Relaxed point defects in ScZr2Ni2 (C2/m)

Each is one defect in a periodic cell, named by the atoms that it adds and removes. Nearby atoms may have rearranged, and its site needn't be the most stable one. Unless it was free, the lattice is the bulk crystal's, which may come from another functional.

One interstitial N atom (NNi20Sc10Zr20), relaxed in r2SCAN with the lattice free:
51
Lattice="-2.5122 0 8.6247 6.2143 8.337 0.1301 0 16.6739 0" pbc="T T T"
Sc 4.562 8.335 0.105
Sc 4.542 11.668 0.102
Sc 4.558 15.004 0.109
Sc 4.558 18.339 0.109
Sc 4.542 21.675 0.102
Ni 0.082 1.7 1.266
Ni 0.07 4.982 1.28
Ni 0.064 8.335 1.273
Ni 0.07 11.688 1.28
Ni 0.082 14.97 1.266
Ni 2.505 5.007 2.092
Ni 2.489 8.335 2.052
Ni 2.505 11.663 2.092
Ni 2.513 15.013 2.094
Ni 2.513 18.331 2.094
Zr 4.267 9.95 3.021
Zr 4.234 13.328 2.987
Zr 4.239 16.672 2.999
Zr 4.234 20.015 2.987
Zr 4.267 23.393 3.021
Zr 0.929 3.33 3.335
Zr 0.907 6.67 3.321
Zr 0.908 10 3.321
Zr 0.929 13.34 3.335
Zr 0.843 16.672 3.346
N 4.957 8.335 4.439
Zr 2.857 8.335 5.402
Zr 2.771 11.667 5.413
Zr 2.793 15.006 5.426
Zr 2.793 18.337 5.426
Zr 2.771 21.677 5.413
Zr -0.567 1.613 5.727
Zr -0.538 8.335 5.749
Zr -0.567 15.056 5.727
Zr -0.534 4.991 5.76
Zr -0.534 11.678 5.76
Ni 1.187 6.676 6.653
Ni 1.188 9.994 6.653
Ni 1.196 13.344 6.656
Ni 1.212 16.672 6.696
Ni 1.196 20 6.656
Ni 3.618 10.036 7.482
Ni 3.631 13.319 7.468
Ni 3.636 16.672 7.474
Ni 3.631 20.025 7.468
Ni 3.618 23.307 7.482
Sc -0.841 3.331 8.645
Sc -0.857 6.667 8.639
Sc -0.857 10.002 8.639
Sc -0.841 13.338 8.645
Sc -0.862 16.672 8.643
